Relaxed structures from a DFT study of these cases:
- perovskite SrTiO3 with 1 La for Sr and 1 Al for Ti in 8 formula units; one quasi-random cell, stress-free
- perovskite LaAlO3; stress-free

They can include metastable forms, forms that only their symmetry keeps from distorting, and reference structures, such as a clean host or a free molecule. Many lattices were held, and may come from another functional. Learned potentials proposed many of the starting structures, and made any amorphous part.

A crystal, started in the perovskite structure (1 Al, 1 La, 24 O, 7 Sr and 7 Ti atoms), loosely relaxed in PBEsol with the lattice free:
40
Lattice="7.7494 0.0096 0.0095 0.0096 7.7531 -0.0095 0.0095 -0.0095 7.749" pbc="T T T"
Sr 0.046 7.73 -0.003
Sr 3.865 7.719 0.008
O 5.781 0.022 1.77
O 3.889 2.005 1.751
Ti 1.953 1.965 1.896
Ti 5.816 1.954 1.897
O 1.886 3.895 1.853
Al 1.952 5.826 1.9
Ti 5.812 5.821 1.9
O 0.024 5.907 1.865
O 1.969 0.002 1.99
O 3.882 5.778 1.973
O 0.007 1.844 2.119
O 5.888 3.891 2.069
O 5.684 1.768 3.847
O 2.103 1.985 3.847
Sr 0.049 3.923 3.805
Sr 3.846 3.912 3.795
O 1.862 5.801 3.828
O 5.94 6.034 3.844
La 0.055 7.726 3.8
Sr 3.855 7.731 3.804
O 0.012 2.064 5.574
O 5.671 3.893 5.617
O 1.746 0.009 5.68
O 3.896 5.986 5.705
Ti 5.836 1.941 5.779
Ti 1.969 1.951 5.781
O 2.094 3.878 5.83
O 7.763 5.689 5.828
Ti 1.967 5.816 5.79
Ti 5.831 5.809 5.786
O 6.009 0.014 5.91
O 3.884 1.785 5.953
O 1.777 1.88 7.714
O 6.005 2.107 7.724
Sr 0.068 3.925 7.739
Sr 3.879 3.898 7.732
O 5.772 5.683 7.711
O 2.017 5.881 7.719

A crystal, started in the perovskite structure (1 Al, 1 La, 24 O, 7 Sr and 7 Ti atoms), relaxed in PBEsol with the lattice free:
40
Lattice="7.7587 -0.0097 0.0072 -0.0097 7.7564 0.0054 0.0072 0.0054 7.739" pbc="T T T"
O 5.632 2.123 0.013
Sr 0.043 3.909 0.047
Sr 3.846 3.926 0.034
O 1.885 5.888 0.014
Sr 0.054 7.725 0.029
Sr 3.881 7.734 0.035
O 5.813 0.008 1.771
O -0.001 1.905 1.772
Ti 5.832 1.935 1.927
Ti 1.963 1.96 1.931
O 1.917 3.89 1.88
Al 1.946 5.82 1.94
O 3.875 5.799 1.897
Ti 5.802 5.802 1.939
O 0.014 5.888 2.03
O 1.927 7.751 2.045
O 3.886 1.962 2.14
O 5.857 3.878 2.141
Sr 3.83 3.919 3.846
La 0.064 7.691 3.821
Sr 3.863 7.726 3.84
O 6.058 1.715 3.88
O 1.715 1.98 3.878
Sr 0.026 3.897 3.858
O 1.978 5.783 3.866
O 5.806 6.058 3.881
O 3.875 1.839 5.619
O 5.713 3.894 5.607
O 1.782 0.016 5.697
O 7.755 5.752 5.722
Ti 1.986 1.945 5.808
Ti 5.867 1.92 5.821
Ti 1.961 5.814 5.823
Ti 5.827 5.789 5.816
O 2.04 3.885 5.867
O 3.886 5.949 5.864
O 5.944 0.015 5.991
O 7.756 2.06 5.999
O 2.124 1.859 7.739
O 5.894 5.642 7.746

A crystal, started in the perovskite structure (1 Al, 1 La, 24 O, 7 Sr and 7 Ti atoms), relaxed in r2SCAN+rVV10 with the lattice free:
40
Lattice="7.767 -0.0065 0.0054 -0.0065 7.7675 0.0032 0.0054 0.0033 7.7544" pbc="T T T"
O 5.672 2.095 0.01
Sr 0.039 3.916 0.041
Sr 3.853 3.928 0.032
O 1.9 5.882 0.015
Sr 0.047 7.738 0.027
Sr 3.874 7.747 0.035
O 5.826 0.006 1.806
O 0.003 1.908 1.804
Ti 5.831 1.946 1.932
Ti 1.96 1.968 1.934
O 1.924 3.899 1.897
Al 1.95 5.829 1.941
O 3.878 5.81 1.906
Ti 5.807 5.817 1.938
O 0.02 5.889 2.02
O 1.934 7.759 2.026
O 3.894 1.963 2.112
O 5.861 3.883 2.109
La 0.061 7.709 3.826
Sr 3.864 7.742 3.849
O 6.036 1.749 3.884
O 1.756 1.97 3.884
Sr 0.029 3.908 3.861
Sr 3.839 3.93 3.855
O 1.972 5.805 3.869
O 5.817 6.024 3.886
O 1.82 0.013 5.728
O 3.886 1.86 5.656
O 5.746 3.895 5.65
O 0.001 5.782 5.739
Ti 5.853 1.936 5.827
Ti 1.972 1.953 5.823
Ti 1.959 5.823 5.837
Ti 5.83 5.811 5.828
O 2.027 3.889 5.863
O 3.893 5.929 5.864
O 5.935 0.009 5.966
O 0.004 2.04 5.972
O 2.105 1.882 7.754
O 5.891 5.678 7.758

A crystal, started in the perovskite structure (1 Al, 1 La, 24 O, 7 Sr and 7 Ti atoms), relaxed in LDA with the lattice free:
40
Lattice="7.6856 -0.011 0.01 -0.011 7.6861 0.0079 0.01 0.0079 7.673" pbc="T T T"
O 5.579 2.098 0.012
Sr 3.806 3.893 0.039
O 1.865 5.833 0.019
Sr 0.05 7.659 0.035
Sr 3.839 7.668 0.039
Sr 0.038 3.879 0.052
O 5.753 0.005 1.757
O 0.004 1.878 1.752
Ti 1.937 1.943 1.917
Ti 5.77 1.923 1.919
O 1.893 3.857 1.866
O 3.836 5.737 1.881
Al 1.927 5.768 1.926
Ti 5.746 5.754 1.927
O 0.015 5.84 2.014
O 1.921 7.68 2.026
O 3.854 1.952 2.129
O 5.812 3.839 2.125
O 6.01 1.7 3.847
O 1.706 1.964 3.846
Sr 0.022 3.863 3.829
Sr 3.788 3.886 3.815
O 1.964 5.732 3.835
La 0.054 7.626 3.797
Sr 3.819 7.656 3.808
O 5.748 5.997 3.851
O 3.851 1.792 5.571
O 5.641 3.852 5.559
O 1.75 0.014 5.653
O 0.001 5.676 5.668
Ti 1.949 1.934 5.765
Ti 5.789 1.919 5.773
O 2.059 3.849 5.818
Ti 1.938 5.765 5.778
Ti 5.768 5.751 5.774
O 3.854 5.92 5.821
O 5.929 0.009 5.934
O 0.009 2.075 5.941
O 2.119 1.845 7.674
O 5.841 5.586 7.683
